Relaxed structures: amorphous Zr55Si26Nb19 oxide

A learned potential made each cell by melting and quenching, and DFT then relaxed it at 0 K.

A cell of the glass, with its volume free (Nb6O67Si8Zr18), relaxed in r2SCAN+rVV10:
99
Lattice="10.9016 0 0 0 10.9016 0 0 0 10.9016" pbc="T T T"
Zr 8.578 6.758 0.078
O 1.892 9.538 0.069
Zr 6.145 1.205 0.246
O 1.072 1.693 0.267
Zr 3.122 2.679 0.377
Nb 9.739 2.135 0.595
Zr 8.86 9.793 0.65
O 7.211 8.407 0.77
Zr 5.17 5.352 0.882
Nb 1.283 0.041 1.085
O 5.102 3.126 1.148
O 4.511 9.131 1.107
O 0.989 5.336 1.155
O 9.74 8.092 1.334
O 7.762 0.422 1.518
O 10.394 0.092 1.61
Si 5.902 8.48 1.691
O 3.466 5.776 1.949
O 8.723 5.813 1.968
O 2.364 3.385 2.083
O 9.616 2.839 2.246
O 2.547 0.512 2.333
O 5.433 1.12 2.266
Si 2.13 4.966 2.323
O 5.676 6.993 2.26
O 6.132 4.585 2.654
Si 5.626 2.917 2.759
O 6.089 9.541 2.904
Zr 4.134 10.345 3.039
O 7.164 2.478 3.243
Zr 9.565 7.417 3.221
Zr 8.359 4.267 3.285
Zr 7.215 0.358 3.529
O 8.709 9.612 3.503
O 0.475 8.079 3.606
O 2.897 9.045 3.845
O 1.72 5.292 3.9
O 4.633 2.912 4.064
O 7.621 7.533 4.171
Zr 5.769 6.42 4.322
O 9.585 5.732 4.406
O 5.016 0.366 4.573
Si 1.565 8.612 4.649
O 7.144 4.937 4.829
Si 8.08 8.949 4.888
O 8.569 0.975 4.964
O 4.065 5.621 5.028
O 5.144 8.117 5.133
O 9.203 3.548 5.205
Si 2.499 5.789 5.267
O 1.1 9.867 5.543
O 6.987 9.944 5.49
Nb 4.947 1.999 5.741
O 1.891 7.314 5.68
O 9.255 8.527 5.88
O 6.624 2.392 6.147
Nb 8.615 5.355 6.145
Nb 8.82 2.104 6.367
O 7.214 6.488 6.707
Zr 5.354 9.288 6.713
O 2.147 5.176 6.779
O 10.473 1.491 6.907
O 4.815 0.408 6.976
O 3.799 2.763 7.062
O 9.944 6.273 7.24
Zr 0.302 10.465 7.233
O 8.339 4.013 7.51
O 4.558 7.475 7.569
Zr 0.994 6.69 7.915
Zr 8.872 8.11 7.925
O 6.792 8.633 7.945
O 9.05 10.296 7.855
O 0.137 8.528 7.961
O 1.908 0.145 8.161
O 8.065 1.739 8.284
O 5.449 4.864 8.306
Zr 3.289 4.263 8.438
Nb 5.953 6.741 8.48
Zr 3.684 0.881 8.61
O 4.278 9.772 8.853
Si 8.412 0.335 9.004
O 7.853 6.615 9.074
Zr 7.102 3.617 9.162
O 1.35 4.917 9.23
O 2.379 7.301 9.151
O 2.653 2.583 9.279
O 5.649 2.304 9.409
O 9.046 8.647 9.908
O 7.16 10.756 9.938
O 10.35 6.262 10.107
Zr 3.534 8.538 10.135
O 9.593 0.492 10.167
O 5.096 7.032 10.261
O 3.76 4.497 10.452
O 10.36 3.682 10.62
Si 0.397 5.041 10.56
O 6.97 5.02 10.731
O 4.036 0.873 10.762
O 7.918 2.512 10.863

A cell of the glass, with its volume free (Nb6O69Si9Zr18), relaxed in r2SCAN+rVV10:
102
Lattice="10.97 0 0 0 10.97 0 0 0 10.97" pbc="T T T"
O 4.213 8.602 0.014
Zr 5.887 9.776 0.068
Zr 3.808 4.493 0.158
O 10.199 5.795 0.262
O 6.434 1.264 0.383
Zr 9.096 3.942 0.425
O 6.961 8.094 0.429
O 7.666 5.513 0.461
O 5.14 6.041 0.835
Si 2.869 8.676 0.906
Zr 8.869 7.361 1.072
Zr 1.12 6.21 1.215
O 1.903 1.645 1.376
O 7.461 3.275 1.638
O 2.214 4.483 1.566
O 2.849 10.131 1.576
O 10.789 7.879 1.799
Si 6.956 1.754 1.875
O 4.681 3.718 1.863
O 5.577 10.27 1.885
O 10.133 3.559 1.987
O 2.713 7.501 2.066
Zr 6.354 5.117 2.208
O 8.173 0.716 2.257
Si 2.112 0.376 2.359
O 8.667 9.059 2.479
O 8.104 6.355 2.741
O 0.354 5.628 3.019
O 0.782 10.718 2.963
O 6.015 1.663 3.183
Zr 3.004 3.399 3.21
O 3.273 1.052 3.296
Si 10.843 4.115 3.347
Si 8.213 10.441 3.273
O 5.745 6.844 3.441
Zr 10.811 9.017 3.449
O 1.086 3.135 3.727
Zr 4.876 10.733 3.702
Zr 3.83 7.025 3.836
O 6.287 4.107 4.046
O 3.336 5.171 3.994
Zr 7.541 7.763 4.115
O 6.913 9.835 4.055
O 3.797 9.138 4.177
O 9.441 10.512 4.35
O 9.751 4.097 4.562
O 9.549 7.721 4.67
O 1.125 8.407 4.855
Nb 6.55 2.584 5.035
O 8.153 1.59 5.188
O 5.472 0.777 5.365
O 3.074 2.79 5.398
O 2.448 10.934 5.642
O 0.21 1.094 5.782
O 3.923 7.286 5.883
O 6.972 7.671 5.989
Si 9.34 4.161 6.113
Nb 9.528 0.533 6.204
O 7.72 4.089 6.243
Zr 2.804 9.048 6.16
Zr 10.69 7.535 6.327
Nb 2.133 1.635 6.363
O 5.625 2.683 6.703
O 10.08 5.441 6.813
O 9.992 9.609 6.785
O 4.837 9.494 6.851
O 9.689 2.783 6.955
O 5.566 5.638 7.037
Nb 5.459 7.546 7.111
O 7.548 10.64 7.132
O 1.611 7.658 7.162
Zr 5.696 0.494 7.357
O 3.498 1.015 7.746
O 9.146 7.496 7.656
O 1.143 2.407 7.88
Zr 6.393 4.155 7.963
O 9.782 0.636 8.278
O 2.666 9.511 8.35
Zr 8.472 9.291 8.359
O 6.724 1.87 8.744
O 6.66 8.233 8.662
Nb 10.442 2.361 8.751
O 4.381 7.114 8.783
O 7.66 5.566 8.865
O 0.473 6.497 8.919
Nb 9.68 6.167 9.022
Si 3.297 10.874 8.957
Zr 2.378 7.462 9.124
O 9.809 4.153 9.312
O 4.875 10.75 9.378
O 5.352 4.613 9.653
O 7.674 10.576 9.946
Si 7.455 1.234 10.034
O 9.165 7.835 10.02
O 2.245 0.392 10.068
Zr 6.207 6.545 10.084
O 3.104 2.829 10.267
O 8.771 2.11 10.365
O 0.432 2.309 10.408
O 2.46 5.905 10.487
Si 1.948 1.848 10.74
O 1.642 8.316 10.867

A cell of the glass, with its volume free (Nb6O65Si8Zr17), relaxed in r2SCAN+rVV10:
96
Lattice="10.8794 0 0 0 10.8794 0 0 0 10.8794" pbc="T T T"
Nb 3.587 4.752 0.145
Zr 0.32 8.843 0.231
O 4.829 7.987 0.314
O 9.553 10.081 0.269
Si 7.796 2.731 0.526
O 8.011 5.999 0.649
O 8.645 1.338 0.654
Zr 4.636 1.781 0.652
Si 3.404 8.405 0.901
Nb 7.697 10.29 0.921
O 1.175 10.816 0.891
O 0.476 2.545 0.965
Zr 6.471 7.169 1.169
O 4.949 3.627 1.366
O 10.689 5.215 1.431
O 6.217 0.699 1.631
O 2.657 4.646 1.834
O 2.71 7.272 1.805
O 3.182 1.329 1.875
O 3.405 9.729 1.856
Si 2.278 0.017 2.079
O 7.426 3.022 2.103
O 6.649 9.001 2.054
O 10.828 8.543 2.159
O 5.157 6.066 2.356
Zr 0.914 3.628 2.602
O 8.316 10.63 2.817
Zr 5.805 4.203 3.128
O 7.558 7.052 3.33
Nb 7.034 1.318 3.406
Zr 3.232 6.15 3.405
O 1.401 10.646 3.443
O 1.799 2.321 3.744
O 10.204 3.314 3.805
O 5.575 2.324 3.942
O 1.412 5.319 4.031
Zr 7.308 8.994 4.037
Zr 10.778 9.243 3.997
O 7.411 4.612 4.227
O 9.761 6.006 4.321
Si 8.165 5.994 4.44
O 6.235 10.719 4.471
O 4.352 4.676 4.55
O 8.301 1.814 4.687
O 3.372 7.481 4.876
O 0.759 7.655 4.934
O 9.029 9.132 4.881
Si 0.334 6.06 5
Si 9.654 2.636 5.136
Zr 1.833 1.055 5.238
O 3.304 10.408 5.27
O 6.019 8.402 5.747
O 10.673 1.493 5.801
O 7.793 6.559 5.918
O 0.739 9.975 5.893
Zr 2.381 8.635 6.118
O 2.653 2.617 6.155
Zr 5.084 10.477 6.174
O 9.344 3.663 6.337
Zr 4.159 3.669 6.384
O 0.42 5.579 6.525
Si 6.543 7.177 6.724
O 5.044 1.511 6.752
O 5.561 5.986 7.302
O 2.899 4.931 7.45
Zr 10.799 0.239 7.62
O 1.938 0.545 7.581
O 3.776 9.374 7.584
O 6.428 10.427 7.746
O 1.714 7.579 7.796
O 7.892 2.024 8.063
O 5.382 3.587 8.14
O 7.09 7.826 8.103
O 9.229 9.865 8.109
Nb 1.454 5.781 8.194
Zr 9.12 3.597 8.287
Zr 6.126 1.548 8.577
O 7.611 4.937 8.633
Si 5.998 5.032 8.64
O 10.407 1.852 8.853
Nb 7.636 9.431 8.881
Zr 2.807 10.354 9.045
O 10.656 4.9 9.084
O 0.648 10.335 9.42
O 4.268 0.656 9.775
O 2.305 5.696 9.997
O 6.997 0.018 10.054
O 5.289 5.447 10.061
O 3.363 3.125 10.33
O 10.348 7.26 10.282
O 6.467 2.526 10.474
O 2.417 8.786 10.511
O 8.886 3.646 10.607
O 7.566 8.588 10.676
Zr 10.6 1.143 10.792
Nb 9.725 5.55 10.873

A cell of the glass, with its volume free (Nb6O67Si8Zr18), relaxed in r2SCAN+rVV10:
99
Lattice="10.744 0 0 0 10.744 0 0 0 10.744" pbc="T T T"
O 0.194 4.617 0.22
O 1.707 10.32 0.154
Zr 1.836 6.116 0.32
Nb 3.169 2.557 0.353
O 7.115 4.974 0.45
Zr 7.407 9.522 0.494
O 9.44 9.881 0.51
Nb 0.074 0.589 0.579
O 2.955 4.34 0.61
O 5.467 10.384 0.649
O 6.048 7.796 1.046
O 1.278 2.141 1.218
O 3.232 6.842 1.483
O 9.575 1.688 1.63
O 6.926 2.891 1.701
O 3.816 1.424 1.844
Zr 10.205 8.296 1.775
O 0.668 6.569 1.943
Si 4.613 0.037 1.956
Zr 10.516 3.405 2.022
Si 7.196 4.524 2.011
O 0.57 9.81 2.32
O 3.639 9.536 2.358
O 8.737 4.685 2.549
Zr 4.603 7.582 2.524
O 8.199 8.637 2.512
O 5.953 5.35 2.654
O 5.811 0.144 3.127
O 1.198 4.422 3.144
Zr 7.193 1.624 3.415
O 10.05 7.365 3.705
O 8.565 0.401 3.906
Nb 0.899 6.093 3.885
O 1.951 7.75 3.877
Zr 1.976 9.936 3.891
O 9.884 2.924 3.977
O 1.371 1.251 4.171
O 6.945 3.505 4.246
O 4.256 6.41 4.189
Nb 8.306 7.938 4.364
O 3.957 3.3 4.616
Zr 5.285 4.772 4.554
O 7.617 6.264 4.586
O 4.491 8.729 4.577
O 3.711 0.482 4.672
O 0.051 9.851 4.818
Zr 10.134 1.092 4.93
Zr 8.708 4.299 4.989
Nb 2.669 2.167 5.32
O 10.428 5.425 5.327
O 6.915 9.033 5.279
Nb 5.253 10.282 5.342
O 2.205 5.602 5.44
O 6.433 1.195 5.465
Zr 3.092 7.51 5.665
O 2.262 9.387 5.865
O 8.642 2.342 6.074
O 9.146 8.263 6.062
O 1.27 3.171 6.213
O 5.64 5.139 6.452
O 10.689 0.658 6.812
Si 7.464 1.465 6.78
Zr 0.324 9.236 6.776
O 8.229 4.792 6.868
O 1.095 7.331 6.886
O 2.951 1.462 6.984
Zr 0.932 5.299 7.018
O 8.115 0.04 7.192
O 5.458 10.121 7.168
O 3.997 7.412 7.427
Zr 7.597 8.89 7.366
Si 6.852 5.316 7.497
Zr 1.106 1.781 8.011
O 6.998 6.9 8.014
O 6.61 1.965 8.072
O 1.398 10.099 8.341
O 0.274 3.768 8.374
O 9.529 8.574 8.419
O 2.207 5.767 8.787
Si 3.397 6.922 8.808
O 6.502 4.637 8.922
O 9.861 5.918 8.917
Zr 5.6 0.34 9.231
O 6.739 9.22 9.334
O 3.798 10.396 9.324
O 2.386 2.196 9.512
Si 10.111 4.395 9.571
Si 9.7 7.45 9.56
Si 2.373 9.719 9.565
O 10.613 1.242 9.661
O 2.625 8.085 9.693
O 4.536 6.392 9.797
O 8.884 3.45 9.879
Zr 6.469 6.559 10.122
O 4.963 2.244 10.237
Zr 6.982 2.923 10.175
O 7.333 0.859 10.403
O 8.399 7.516 10.57
O 0.22 7.615 10.556

A cell of the glass, with its volume free (Nb6O67Si9Zr17), relaxed in r2SCAN+rVV10:
99
Lattice="10.8604 0 0 0 10.8604 0 0 0 10.8604" pbc="T T T"
O 5.12 9.668 0.005
O 9.475 10.571 0.201
Zr 6.149 5.728 0.316
O 7.199 3.862 0.516
Zr 9.194 3.659 0.891
O 4.619 4.26 0.968
O 2.017 6.713 1.036
O 0.603 4.162 1.449
Nb 9.214 9.188 1.369
Zr 5.999 2.356 1.536
O 7.765 6.188 1.522
Si 5.627 9.744 1.54
O 2.027 0.027 1.608
Zr 2.186 8.921 1.573
O 7.053 8.906 1.616
O 8.096 1.967 1.819
Zr 1.816 1.904 1.86
Si 1.362 5.556 1.924
O 5.869 0.383 2.045
O 0.17 8.801 1.954
O 5.411 6.451 2.222
O 4.259 9.042 2.241
O 10.563 1.975 2.519
O 3.899 2.268 2.511
O 2.46 4.762 2.845
Si 9.094 1.29 2.932
O 9.366 4.209 2.869
O 9.109 10.57 2.88
Nb 7.217 7.254 2.993
O 6.225 3.763 3.097
Zr 4.449 4.912 3.119
O 0.397 6.093 3.115
O 8.97 7.992 3.205
O 2.142 8.409 3.614
Zr 0.438 3.881 3.772
O 1.8 2.366 3.885
O 5.942 8.423 3.946
Zr 0.033 8.07 4.058
Zr 7.889 4.192 4.179
Nb 4.111 8.585 4.273
O 3.682 10.6 4.318
Nb 3.876 1.577 4.382
O 8.542 1.913 4.392
O 7.352 6.072 4.438
O 3.878 6.661 4.649
O 5.631 1.673 4.874
O 4.218 4.089 4.953
O 9.942 4.232 5.339
O 1.486 4.876 5.621
O 10.583 6.809 5.557
O 10.616 9.35 5.571
O 7.148 3.711 5.975
Zr 7.399 1.589 6.097
O 3.142 1.922 6.11
Si 10.85 5.367 6.137
O 4.638 8.89 6.124
O 6.995 10.497 6.065
Zr 3.419 5.363 6.249
Si 5.664 9.965 6.79
O 5.444 6.046 7.103
Si 10.438 9.17 7.179
O 4.835 0.434 7.287
Si 4.201 2.159 7.3
O 5.833 2.502 7.566
Nb 6.391 4.492 7.627
O 8.65 2.132 7.704
O 3.857 3.845 7.664
O 10.658 5.227 7.707
O 9.471 7.977 7.746
O 1.101 8.962 7.808
O 9.811 10.51 7.836
O 3.041 6.713 8
O 8.093 4.967 8.094
O 6.092 9.275 8.207
O 0.787 2.567 8.365
Zr 9.852 3.566 8.558
Zr 5.038 7.561 8.63
O 3.386 1.717 8.731
O 3.618 9.498 8.695
Si 2.034 9.555 8.978
Zr 9.111 6.737 9.224
Zr 8.96 0.608 9.318
Si 1.773 1.704 9.255
O 1.419 0.151 9.369
O 5.678 4.466 9.422
Zr 5.124 0.16 9.451
O 7.051 0.532 9.477
O 0.394 6.768 9.567
O 6.865 6.876 9.562
Nb 2.152 6.582 9.764
Zr 3.949 3.574 10.012
O 2.333 4.769 9.995
O 9.687 2.319 10.234
O 9.539 4.873 10.166
O 4.327 6.809 10.312
O 1.981 8.678 10.366
O 4.981 1.86 10.674
O 2.123 2.315 10.726
O 9.152 7.929 10.859

A cell of the glass, with its volume free (Nb6O67Si8Zr18), relaxed in r2SCAN+rVV10:
99
Lattice="10.9568 0 0 0 10.9568 0 0 0 10.9568" pbc="T T T"
O 0.397 2.474 0.105
O 6.472 2.799 0.136
O 1.842 4.935 0.147
O 10.757 6.716 0.092
O 6.837 5.355 0.207
O 3.166 1.758 0.257
O 6.943 0.263 0.38
Zr 10.582 4.783 0.617
Zr 5.125 1.402 0.842
O 1.335 0.112 0.934
O 8.949 3.583 1.016
O 9.537 0.36 1.319
O 4.035 5.889 1.299
Nb 5.802 6.64 1.436
Nb 1.647 2.162 1.506
O 8.194 7.928 1.486
Zr 6.868 9.544 1.547
Si 2.62 5.146 1.574
Zr 2.911 10.057 1.734
Zr 7.08 3.83 1.786
O 4.926 10.601 1.787
O 2.771 3.648 2.157
Zr 9.554 2.067 2.312
O 0.199 3.682 2.303
O 10.855 8.157 2.309
O 5.216 2.774 2.506
O 9.742 5.814 2.481
O 1.664 6.058 2.538
Si 9.382 7.43 2.457
O 5.637 8.141 2.458
O 2.864 1.046 2.818
O 6.571 5.568 2.753
O 7.72 2.309 2.916
O 0.508 1.353 2.962
O 2.37 8.593 2.972
Si 1.174 7.54 3.12
O 7.25 10.27 3.439
O 8.893 7.907 3.916
Si 5.062 2.699 4.129
Zr 10.703 4.745 4.273
Nb 1.734 1.442 4.438
O 9.792 2.787 4.435
O 0.657 7.07 4.599
O 5.647 1.304 4.745
O 1.325 3.377 4.673
O 5.737 3.96 4.836
O 3.569 2.501 4.85
O 8.986 5.069 5.162
O 2.524 10.793 5.208
Nb 7.01 10.821 5.179
O 10.916 0.657 5.364
Si 8.277 7.873 5.368
O 6.923 7.022 5.477
Si 9.748 1.784 5.7
O 8.272 1.149 5.806
Zr 7.098 5.091 5.784
O 8.007 9.366 5.969
Zr 4.096 0.725 6.235
O 5.523 10.285 6.193
O 0.688 5.142 6.327
O 9.445 7.507 6.439
Zr 2.312 3.76 6.502
O 1.875 1.727 6.556
Zr 0.44 7.124 6.707
O 10.162 2.503 7.121
Zr 0.997 10.788 7.092
O 1.587 8.779 7.172
O 3.265 5.31 7.3
O 4.168 2.358 7.411
O 6.878 4.949 7.69
O 10.194 10.281 7.661
O 3.093 10.865 8.048
Zr 8.756 8.935 8.256
O 7.381 10.608 8.306
O 7.053 2.554 8.569
O 1.814 3.481 8.597
O 10.424 7.449 8.567
O 7.219 7.656 8.597
O 4.674 8.465 8.56
O 0.976 0.971 9.035
Nb 10.662 2.587 8.971
Zr 2.898 9.033 9.05
Zr 3.204 1.816 9.094
Zr 3.08 5.238 9.25
O 1.915 7.028 9.282
Si 5.803 7.602 9.329
O 5.019 6.13 9.448
Nb 7.141 0.983 9.481
Zr 6.243 4.284 9.464
O 9.314 1.426 9.644
O 10.214 4.259 9.573
O 5.101 0.981 9.713
O 4.291 3.673 9.679
Si 0.424 7.574 9.864
O 0.84 9.132 10.074
O 9.143 9.5 10.126
Zr 10.56 10.808 10.64
O 6.012 8.083 10.904
O 3.335 9.299 10.934
